Relaxed point defects in MoAlO4 (C2/m)

Each is one defect in a periodic cell, named by the atoms that it adds and removes. Nearby atoms may have rearranged, and its site needn't be the most stable one. Unless it was free, the lattice is the bulk crystal's, which may come from another functional.

O in place of one Mo atom (Al16Mo15O65, charge -1, atomic moments summing to 0.9 μB), loosely relaxed in r2SCAN:
96
Lattice="9.091 5.7114 -0.02 -9.091 5.7114 0.02 -0.3376 5.7114 9.0933" pbc="T T T"
Mo -0.006 2.006 0.116
O -1.513 2.617 0.804
O -5.4 8.526 0.92
O -0.939 8.627 0.876
O 3.611 8.573 0.887
O -0.918 11.416 0.913
O -5.599 5.725 0.984
O 3.471 5.683 0.985
O -1.008 5.869 0.956
O 0.247 3.734 1.093
O 1.579 4.194 1.295
O -3.209 10.009 1.349
O -3.289 4.34 1.409
O -7.763 7.149 1.393
O -3.21 7.129 1.352
O 5.728 7.06 1.412
O 1.325 7.154 1.363
O 1.348 9.994 1.396
Al -2.388 8.572 2.248
Al 2.258 8.564 2.189
Al -2.272 11.42 2.232
Al -2.308 5.715 2.265
Al 2.102 5.704 2.312
Al -6.733 8.523 2.264
Al 6.585 8.57 2.296
Al 2.095 11.423 2.306
O -1.497 4.248 3.14
O 7.602 7.17 3.127
O -1.466 9.971 3.14
O 3.094 4.285 3.165
O -6.016 7.079 3.178
O 3.063 7.106 3.152
O -1.474 7.184 3.153
O 3.084 10.006 3.169
O 0.92 8.568 3.535
O -3.629 5.746 3.567
O 0.746 5.689 3.596
O -8.158 8.57 3.556
O -3.778 8.566 3.619
O 5.296 8.579 3.635
O -3.624 11.437 3.557
O 0.759 11.432 3.638
Mo -0.175 4.151 4.508
Mo 4.375 7.055 4.541
Mo -0.17 7.27 4.533
Mo -0.162 9.866 4.53
Mo -0.17 12.987 4.518
Mo -4.69 7.079 4.583
Mo -4.702 10.159 4.561
Mo 4.378 10.169 4.55
O -1.1 5.713 5.402
O 3.44 8.579 5.449
O -1.099 11.418 5.412
O 3.288 5.725 5.53
O -5.665 8.566 5.463
O -1.243 8.585 5.526
O 7.829 8.572 5.495
O 3.298 11.459 5.551
O -3.388 7.118 5.943
O 1.148 7.14 5.878
O -7.972 9.969 5.93
O -3.444 9.969 5.889
O 1.146 9.985 5.903
O 5.681 10.017 5.9
O -3.406 12.817 5.933
O 1.117 12.891 5.918
Al 1.93 5.707 6.831
Al -2.366 5.752 6.802
Al -7.05 8.574 6.827
Al 2.086 8.565 6.768
Al -2.398 11.424 6.764
Al 1.941 11.428 6.823
Al -2.552 8.571 6.926
Al 6.51 8.582 6.865
O -1.73 10.013 7.642
O 2.913 7.108 7.685
O -1.59 7.168 7.689
O -6.22 10.014 7.719
O 2.886 10.009 7.709
O 7.422 10.001 7.669
O -1.656 12.892 7.696
O 2.865 12.852 7.716
O 0.716 8.471 8.017
O 5.128 8.56 8.146
O -3.805 11.352 8.113
O 5.272 11.432 8.065
O 0.628 11.521 8.123
O -3.97 8.58 8.209
O -8.471 11.36 8.189
O 0.613 14.33 8.197
Mo -4.891 10.076 9.092
Mo 4.21 10.11 9.06
Mo -0.343 12.618 9.082
Mo -4.869 12.744 9.075
Mo 4.192 12.705 9.081
Mo -0.319 15.78 9.082
